Relaxed structures from a DFT study of interstitial H in amorphous In-Zn oxide (In:Zn = 1:1)

They can include metastable forms and reference structures, such as a clean host or a free molecule. Learned potentials proposed many of the starting structures, and made any amorphous part.

A periodic cell (HIn36O90Zn36, charge -1), relaxed in HSE06:
163
Lattice="12.7732 0 0 0 12.7732 0 0 0 12.7732" pbc="T T T"
O 10.739 9.157 0.06
O 2.079 0.365 0.288
Zn 9.959 7.155 0.343
O 5.047 8.787 0.255
O 4.268 3.063 0.383
Zn 3.563 11.894 0.413
O 7.222 0.977 0.505
Zn 1.881 9.463 0.466
O 0.969 7.81 0.555
Zn 6.762 11.846 0.569
In 0.308 12.032 0.609
Zn 0.077 2.489 1.037
O 11.881 4.102 1.054
O 3.153 5.816 1.09
O 8.159 8.023 1.091
In 9.161 9.866 1.144
Zn 5.624 1.84 1.2
O 6.104 5.679 1.171
Zn 9.13 1.113 1.313
Zn 7.338 4.177 1.435
Zn 12.106 8.62 1.403
O 3.101 10.403 1.583
O 9.101 11.885 1.592
O 9.045 3.429 1.681
O 0.357 10.315 1.748
O 4.401 0.439 1.815
O 12.41 0.768 1.788
O 1.768 3.241 1.849
Zn 4.64 4.607 1.945
O 11.034 7.067 1.967
Zn 1.931 6.968 2.079
In 2.566 1.334 2.188
In 4.903 9.578 2.261
Zn 6.946 7.044 2.354
Zn 11.922 5.358 2.487
O 6.436 11.114 2.452
O 5.995 3.14 2.627
H 9.806 1.27 2.797
O 5.3 7.808 3.148
O 0.844 5.869 3.298
O 9.426 9.548 3.344
In 1.896 10.486 3.389
Zn 5.035 12.258 3.369
O 2.128 8.334 3.532
In 8.468 11.462 3.473
In 9.989 3.05 3.58
O 8.096 6.231 3.62
O 1.755 12.724 3.591
In 1.975 4.184 3.798
O 3.968 4.876 3.793
In 9.947 7.114 3.8
In 12.383 0.193 3.854
O 3.989 10.681 3.928
O 2.97 2.276 4.104
O 10.773 4.94 4.086
O 10.529 12.091 4.331
O 11.768 2.103 4.362
In 4.961 2.84 4.373
O 11.688 8.178 4.419
In 4.124 6.941 4.605
O 0.199 10.92 4.693
In 11.002 10.074 4.769
O 4.98 0.668 4.877
In 0.752 7.415 4.945
O 8.777 2.182 5.021
O 8.023 11.927 5.366
Zn 7.743 5.946 5.496
Zn 9.581 0.518 5.62
In 2.658 0.78 5.579
O 1.222 3.845 5.66
O 5.798 6.37 5.787
O 2.472 6.524 5.774
Zn 4.24 10.521 5.788
O 9.537 6.737 5.905
Zn 6.326 12.655 6.002
Zn 10.866 5.318 6.133
In 12.445 2.66 6.248
Zn 7.529 2.902 6.209
O 4.18 8.618 6.216
O 5.497 3.203 6.263
O 0.649 0.853 6.475
Zn 0.859 10.941 6.536
O 2.73 11.611 6.483
O 10.006 9.905 6.646
O 5.938 10.805 6.602
O 12.55 6.287 6.656
O 0.936 8.92 6.721
Zn 8.003 10.411 6.765
Zn 5.867 8.005 6.889
O 7.628 4.663 6.981
O 10.913 3.654 7.146
In 1.57 5.214 7.177
O 7.015 1.225 7.268
Zn 9.5 8.035 7.3
O 10.165 0.209 7.449
O 3.394 1.497 7.446
In 5.41 4.998 7.364
O 7.579 8.483 7.571
In 2.777 8.542 7.68
Zn 10.744 11.159 8.002
O 3.4 4.68 8.125
In 12.597 7.824 8.125
O 12.706 11.29 8.208
In 5.3 1.82 8.297
Zn 3.092 12.284 8.322
Zn 0.195 0.512 8.388
O 0.852 3.546 8.453
Zn 5.82 10.81 8.519
O 7.791 11.332 8.528
In 8.469 0.558 8.557
Zn 2.653 2.846 8.635
O 1.782 6.937 8.648
O 5.203 6.864 8.566
O 10.686 7.656 8.78
Zn 10.565 2.941 8.894
Zn 7.833 4.172 8.865
O 4.913 12.486 8.886
O 5.858 3.745 9.063
O 2.996 10.067 9.069
O 8.729 2.518 9.401
In 7.067 7.648 9.512
O 1.73 0.031 9.64
O 11.805 1.529 9.602
O 8.283 5.839 9.698
In 3.494 6.103 9.711
O 10.394 10.814 9.931
O 5.943 9.552 9.968
O 0.198 8.873 10.064
In 1.052 10.816 10.054
O 3.487 2.244 10.309
Zn 10.153 5.984 10.322
O 6.191 1.51 10.436
In 0.156 3.688 10.387
In 8.285 10.649 10.415
O 10.941 4.14 10.523
O 8.759 0.017 10.62
O 8.654 8.598 10.617
In 10.823 8.867 10.657
Zn 5.166 12.764 10.744
In 10.833 0.181 10.877
In 4.13 9.616 11.031
In 5.171 3.278 11.135
O 1.414 5.25 11.093
Zn 2.102 1.164 11.205
O 3.157 7.669 11.153
In 0.852 7.226 11.311
In 8.003 1.84 11.431
O 4.148 5.062 11.355
O 6.345 7.007 11.4
O 11.502 6.974 11.371
O 12.418 11.841 11.506
Zn 7.509 5.502 11.594
O 2.324 10.528 11.726
O 1.004 2.656 11.967
O 7.104 3.655 12.073
O 5.058 11.521 12.078
O 10.006 1.722 12.324
O 9.277 5.589 12.319
Zn 7.005 8.602 12.361
O 7.723 10.456 12.41
In 4.633 6.738 12.632
In 10.236 3.829 12.682
In 2.479 4.152 12.65

A periodic cell (HIn36O90Zn36, charge -1), relaxed in r2SCAN:
163
Lattice="12.7732 0 0 0 12.7732 0 0 0 12.7732" pbc="T T T"
O 4.058 2.555 0.083
O 8.973 5.222 0.111
O 10.906 9.435 0.09
O 5.217 8.767 0.188
O 2.05 0.298 0.349
O 7.17 0.883 0.384
Zn 9.854 6.931 0.388
Zn 1.888 9.296 0.422
Zn 3.492 11.785 0.391
Zn 6.621 11.794 0.505
In 0.263 11.932 0.626
O 0.909 7.683 0.653
Zn 5.594 1.809 1.046
Zn 0.13 2.347 1.065
O 8.287 8.022 1.055
In 9.225 9.945 1.128
Zn 9.058 1.03 1.186
Zn 7.525 4.144 1.243
O 3.249 5.722 1.222
O 6.175 5.696 1.176
O 11.73 3.864 1.401
Zn 12.073 8.627 1.468
O 3.134 10.231 1.518
O 9.271 12.003 1.693
O 4.531 0.293 1.793
O 12.241 0.675 1.76
O 9.099 2.895 1.761
O 0.412 10.242 1.817
O 1.774 3.171 1.858
O 11.018 7.05 1.94
Zn 2.014 6.908 2.138
In 2.781 1.335 2.175
In 4.989 9.5 2.197
O 6.032 3.256 2.297
Zn 4.848 4.921 2.347
Zn 7.045 7.053 2.318
O 6.521 11.067 2.424
Zn 12.01 5.451 2.476
O 5.313 7.688 3.061
H 6.25 2.892 3.237
O 9.437 9.59 3.339
In 10.355 3.136 3.442
O 0.884 5.852 3.363
In 1.981 10.402 3.382
Zn 5.041 12.141 3.377
In 8.442 11.479 3.487
O 1.861 12.698 3.539
O 8.123 6.225 3.63
O 2.217 8.215 3.627
In 12.502 0.154 3.83
In 1.924 4.081 3.784
In 9.974 7.114 3.831
O 4.048 10.487 3.866
O 3.865 5.037 3.985
O 3.127 2.28 4.132
O 10.875 5.041 4.115
O 12.088 2.172 4.232
O 10.604 12.129 4.34
O 11.738 8.193 4.353
O 6.297 2.476 4.664
In 4.044 7.18 4.669
In 11.059 10.094 4.735
O 0.28 10.9 4.704
O 9.236 2.238 4.929
In 0.751 7.39 5.042
O 4.75 12.733 5.169
In 4.536 3.361 5.343
O 8.001 12.233 5.31
Zn 6.474 0.67 5.47
Zn 7.682 6.054 5.521
Zn 9.759 0.557 5.636
In 2.711 0.663 5.553
O 1.288 3.877 5.715
Zn 7.785 3.041 5.83
O 5.796 6.585 5.82
Zn 4.405 10.748 5.759
O 9.531 6.746 5.936
O 2.505 6.648 6.071
Zn 10.838 5.31 6.16
O 4.126 8.796 6.153
In 12.5 2.651 6.271
O 6.215 10.322 6.446
O 0.716 0.843 6.517
Zn 6.027 8.368 6.595
O 9.976 9.927 6.605
Zn 8.12 10.656 6.597
Zn 0.876 10.848 6.577
O 2.7 11.547 6.562
O 12.491 6.296 6.699
O 7.451 4.607 6.847
O 0.923 8.88 6.789
O 3.68 1.996 6.999
O 7.026 1.498 7.183
O 10.921 3.644 7.155
In 1.486 5.225 7.291
Zn 9.479 8.046 7.347
In 5.232 5.202 7.43
O 10.197 0.202 7.476
O 7.612 8.23 7.689
In 2.873 8.303 7.669
Zn 10.738 11.141 8.01
In 12.567 7.86 8.203
In 5.293 1.727 8.344
O 3.27 4.685 8.304
Zn 5.896 10.743 8.315
O 12.691 11.235 8.251
Zn 0.281 0.465 8.42
O 0.804 3.426 8.412
O 7.788 11.375 8.419
Zn 3.066 11.806 8.444
In 8.41 0.614 8.452
Zn 2.643 2.795 8.481
Zn 7.769 4.114 8.716
O 4.881 6.958 8.663
O 4.88 12.371 8.718
O 1.619 6.902 8.824
Zn 10.57 2.908 8.89
O 10.647 7.585 8.861
O 5.811 3.767 9.009
O 2.942 9.885 9.124
O 8.735 2.54 9.372
In 6.93 7.586 9.498
O 11.846 1.521 9.606
O 8.31 5.714 9.706
O 1.792 12.698 9.661
In 3.301 6.065 9.913
O 5.984 9.624 9.925
O 10.327 10.764 9.906
O 3.533 2.051 10.045
Zn 10.194 5.977 10.085
In 0.973 10.729 10.131
O 0.055 8.785 10.243
O 6.19 1.385 10.307
In 0.171 3.51 10.381
In 8.172 10.642 10.351
O 8.724 12.766 10.517
O 10.965 4.161 10.578
Zn 5.132 12.64 10.616
O 8.56 8.573 10.686
In 10.806 0.102 10.806
In 10.702 8.873 10.796
In 5.103 3.18 11.036
In 4.147 9.545 11.034
Zn 2.22 1.1 11.245
O 1.339 5.179 11.19
In 7.982 1.79 11.348
O 6.381 6.883 11.38
In 0.62 7.097 11.433
O 3.148 7.636 11.363
O 4.117 4.959 11.47
Zn 7.56 5.366 11.511
O 12.421 11.83 11.483
O 11.177 6.885 11.574
O 2.294 10.473 11.757
O 1.03 2.567 12.004
O 7.011 3.548 12.015
O 4.995 11.474 12.016
O 10.019 1.645 12.217
Zn 7.139 8.542 12.3
O 7.774 10.501 12.429
In 10.325 3.686 12.669
In 4.702 6.689 12.692
In 2.542 4.079 12.753

A periodic cell (HIn36O90Zn36, charge -1), relaxed in HSE06:
163
Lattice="12.7732 0 0 0 12.7732 0 0 0 12.7732" pbc="T T T"
O 4.1 2.606 0.054
O 8.988 5.212 0.118
O 10.885 9.415 0.088
O 5.204 8.765 0.208
O 2.06 0.318 0.359
O 7.176 0.901 0.388
Zn 9.846 6.939 0.405
Zn 1.88 9.333 0.423
Zn 3.506 11.812 0.415
Zn 6.637 11.803 0.51
O 0.921 7.707 0.636
In 0.287 11.964 0.618
Zn 5.59 1.831 1.047
Zn 0.165 2.378 1.046
O 8.282 8.041 1.054
In 9.223 9.952 1.121
Zn 9.065 1.044 1.18
O 11.86 3.963 1.184
Zn 7.552 4.151 1.244
O 3.252 5.734 1.18
O 6.182 5.71 1.168
Zn 12.074 8.628 1.446
O 3.127 10.256 1.525
O 9.222 12.005 1.7
O 4.507 0.34 1.816
O 12.278 0.699 1.754
O 9.183 2.903 1.796
O 0.41 10.268 1.79
O 1.817 3.17 1.867
O 11.026 7.047 1.949
Zn 2.009 6.895 2.127
In 2.754 1.331 2.231
In 4.963 9.495 2.201
O 6.074 3.267 2.3
Zn 4.858 4.921 2.319
Zn 7.041 7.066 2.325
Zn 12.002 5.408 2.438
O 6.486 11.064 2.423
O 5.308 7.707 3.073
H 6.259 2.885 3.234
O 0.872 5.836 3.342
O 9.433 9.609 3.321
In 1.959 10.394 3.378
Zn 5.002 12.13 3.37
In 8.408 11.453 3.479
In 10.282 3.107 3.555
O 8.141 6.237 3.623
O 2.181 8.221 3.608
O 1.834 12.703 3.563
In 12.479 0.146 3.816
In 1.96 4.108 3.787
In 9.997 7.071 3.833
O 3.862 5.06 3.937
O 4.014 10.475 3.865
O 10.878 5.007 4.096
O 3.111 2.286 4.176
O 12.025 2.136 4.261
O 10.599 12.118 4.331
O 11.714 8.187 4.373
O 6.272 2.423 4.642
In 4.062 7.16 4.679
In 11.034 10.088 4.727
O 0.254 10.893 4.685
O 9.177 2.197 4.992
In 0.735 7.375 5.014
O 4.729 12.709 5.167
O 7.972 12.17 5.3
In 4.55 3.362 5.368
Zn 6.457 0.636 5.478
Zn 7.689 6.056 5.518
Zn 9.725 0.5 5.644
In 2.715 0.656 5.58
O 1.259 3.906 5.693
O 5.82 6.607 5.808
Zn 4.397 10.729 5.755
Zn 7.702 3.008 5.859
O 9.552 6.727 5.931
O 2.476 6.66 6.026
Zn 10.861 5.303 6.178
O 4.104 8.771 6.158
In 12.527 2.648 6.267
O 0.718 0.849 6.532
O 6.17 10.302 6.507
O 9.972 9.927 6.597
Zn 8.083 10.616 6.637
Zn 0.845 10.866 6.565
O 2.679 11.532 6.564
O 12.512 6.286 6.707
Zn 5.998 8.337 6.67
O 0.862 8.887 6.773
O 7.491 4.608 6.851
O 3.651 1.924 7.049
O 10.954 3.624 7.144
O 6.997 1.455 7.2
In 1.521 5.229 7.275
Zn 9.489 8.038 7.335
In 5.242 5.146 7.38
O 10.161 0.183 7.49
In 2.789 8.373 7.617
O 7.637 8.276 7.714
Zn 10.727 11.134 8.017
In 12.577 7.832 8.205
O 3.26 4.709 8.329
O 12.685 11.234 8.26
Zn 0.282 0.461 8.434
In 5.277 1.709 8.358
O 0.816 3.443 8.427
Zn 5.887 10.74 8.37
Zn 3.055 11.815 8.443
In 8.395 0.609 8.47
Zn 2.662 2.816 8.5
O 7.781 11.375 8.454
O 5.011 6.885 8.644
Zn 7.763 4.111 8.724
O 1.662 6.937 8.781
O 4.864 12.361 8.754
Zn 10.583 2.891 8.883
O 10.667 7.576 8.852
O 5.814 3.736 9.001
O 2.917 9.889 9.111
O 8.743 2.53 9.363
In 6.957 7.571 9.502
O 11.844 1.51 9.615
O 8.315 5.709 9.717
O 1.782 12.688 9.675
In 3.372 6.124 9.867
O 10.336 10.756 9.917
O 3.566 2.038 10.049
O 5.971 9.6 9.959
Zn 10.197 5.978 10.08
In 0.969 10.723 10.132
O 0.059 8.768 10.248
O 6.208 1.385 10.31
In 0.19 3.557 10.383
In 8.198 10.64 10.36
O 8.747 12.767 10.525
O 10.982 4.163 10.552
Zn 5.121 12.669 10.639
O 8.575 8.582 10.683
In 10.813 0.11 10.807
In 10.705 8.869 10.792
In 5.121 3.203 11.016
In 4.148 9.556 11.042
Zn 2.223 1.112 11.233
O 1.325 5.208 11.197
In 7.984 1.788 11.343
O 3.206 7.647 11.329
O 4.119 4.978 11.43
O 6.403 6.899 11.391
Zn 7.566 5.375 11.526
In 0.587 7.088 11.453
O 12.408 11.825 11.498
O 11.168 6.893 11.572
O 2.3 10.475 11.739
O 1.077 2.593 11.968
O 7.03 3.547 12.006
O 4.994 11.493 12.033
O 10.008 1.666 12.21
Zn 7.127 8.562 12.301
O 7.784 10.511 12.422
In 10.34 3.695 12.644
In 2.566 4.092 12.728
In 4.714 6.691 12.669

A periodic cell (In36O90Zn36), relaxed in r2SCAN:
162
Lattice="12.7732 0 0 0 12.7732 0 0 0 12.7732" pbc="T T T"
O 8.945 5.224 0.126
O 10.906 9.466 0.108
O 5.198 8.771 0.19
O 2.008 0.253 0.321
O 7.086 0.9 0.395
Zn 9.847 6.915 0.404
Zn 1.859 9.307 0.444
Zn 3.471 11.762 0.37
Zn 6.588 11.792 0.523
O 0.879 7.693 0.648
In 0.219 11.903 0.622
Zn 5.481 1.833 1.013
Zn 0.1 2.365 1.085
O 6.205 5.772 1.093
O 8.295 8.038 1.057
In 9.218 9.966 1.14
Zn 8.949 1.048 1.23
O 3.197 5.784 1.161
Zn 7.37 4.079 1.283
O 11.649 3.824 1.47
Zn 12.044 8.617 1.481
O 3.118 10.23 1.534
O 9.202 12.023 1.726
O 4.472 0.294 1.789
O 12.264 0.665 1.766
O 8.983 2.905 1.824
O 0.393 10.231 1.835
O 1.768 3.188 1.863
O 11.011 7.026 1.96
In 2.66 1.267 2.124
Zn 1.958 6.925 2.132
O 5.683 3.362 2.195
Zn 4.773 5.168 2.234
In 4.954 9.456 2.209
Zn 7.061 7.061 2.29
O 6.484 11.033 2.433
Zn 12.008 5.427 2.516
O 5.243 7.598 3.034
O 9.42 9.588 3.348
In 10.335 3.113 3.447
O 0.903 5.82 3.373
In 1.967 10.403 3.4
Zn 4.999 12.12 3.352
In 8.392 11.449 3.512
O 2.196 8.211 3.625
O 1.848 12.673 3.571
O 8.068 6.267 3.668
In 12.504 0.135 3.837
In 1.955 4.058 3.833
In 9.952 7.087 3.85
O 4.041 10.456 3.882
O 3.13 2.222 4.037
O 3.948 4.945 4.002
O 10.849 5.027 4.131
O 12.125 2.171 4.175
In 5.011 3.073 4.175
O 10.613 12.114 4.34
O 11.706 8.175 4.368
O 6.69 2.214 4.678
In 4.015 7.158 4.684
In 11.045 10.082 4.744
O 0.27 10.872 4.726
In 0.733 7.399 5.04
O 4.759 12.747 5.136
O 9.483 2.288 5.154
O 8.057 12.15 5.376
Zn 7.648 6.022 5.546
Zn 6.494 0.51 5.622
In 2.753 0.734 5.601
Zn 9.786 0.484 5.677
O 1.228 3.839 5.714
Zn 4.388 10.747 5.769
O 5.726 6.496 5.867
Zn 7.914 2.951 5.97
O 2.48 6.624 6.033
O 9.494 6.691 5.959
In 12.414 2.623 6.229
Zn 10.846 5.301 6.169
O 4.111 8.774 6.151
O 0.719 0.872 6.541
O 6.194 10.306 6.468
O 9.995 9.883 6.634
Zn 0.892 10.858 6.586
O 2.711 11.579 6.565
O 12.48 6.313 6.686
Zn 5.967 8.337 6.652
Zn 8.122 10.567 6.651
O 7.328 4.549 6.844
O 0.932 8.88 6.8
O 3.729 2.033 6.971
O 10.973 3.693 7.24
O 7.053 1.455 7.257
In 1.463 5.209 7.257
Zn 9.488 8.005 7.355
O 10.223 0.175 7.53
In 5.274 5.241 7.512
O 7.599 8.185 7.654
In 2.866 8.298 7.685
Zn 10.755 11.111 8.037
O 3.331 4.714 8.179
In 12.559 7.859 8.201
In 5.266 1.712 8.324
Zn 5.889 10.742 8.335
O 12.706 11.242 8.259
Zn 0.286 0.48 8.443
Zn 2.646 2.804 8.377
O 7.792 11.346 8.445
In 8.437 0.581 8.502
O 0.841 3.476 8.451
Zn 3.051 11.829 8.457
Zn 7.763 4.101 8.746
O 4.855 7.014 8.679
O 4.874 12.359 8.724
O 1.612 6.875 8.795
Zn 10.567 2.923 8.94
O 10.645 7.568 8.876
O 5.804 3.773 8.988
O 2.942 9.893 9.116
O 8.734 2.538 9.398
In 6.955 7.612 9.506
O 11.847 1.534 9.636
O 8.299 5.705 9.714
O 1.795 12.709 9.691
In 3.264 6.032 9.882
O 5.988 9.622 9.937
O 10.32 10.764 9.926
O 3.524 2.084 9.961
Zn 10.183 5.974 10.117
In 0.97 10.74 10.137
O 0.058 8.782 10.233
O 6.18 1.391 10.293
In 0.167 3.513 10.393
In 8.174 10.642 10.382
O 10.96 4.164 10.626
Zn 5.147 12.635 10.618
O 8.714 12.764 10.56
O 8.566 8.573 10.697
In 10.796 0.123 10.836
In 10.709 8.88 10.814
In 5.074 3.169 10.998
In 4.131 9.547 11.012
O 1.349 5.189 11.176
Zn 2.281 1.16 11.263
O 3.127 7.633 11.315
In 7.947 1.792 11.371
O 4.108 4.954 11.449
O 6.379 6.906 11.357
In 0.622 7.104 11.431
Zn 7.535 5.379 11.549
O 12.39 11.811 11.481
O 11.175 6.898 11.592
O 2.285 10.448 11.759
O 1.003 2.581 12.029
O 6.962 3.552 12.016
O 4.981 11.465 12.007
O 9.968 1.649 12.266
Zn 7.129 8.549 12.314
O 7.756 10.506 12.449
In 4.676 6.721 12.61
O 3.933 2.438 12.7
In 10.273 3.685 12.702
In 2.528 4.07 12.749
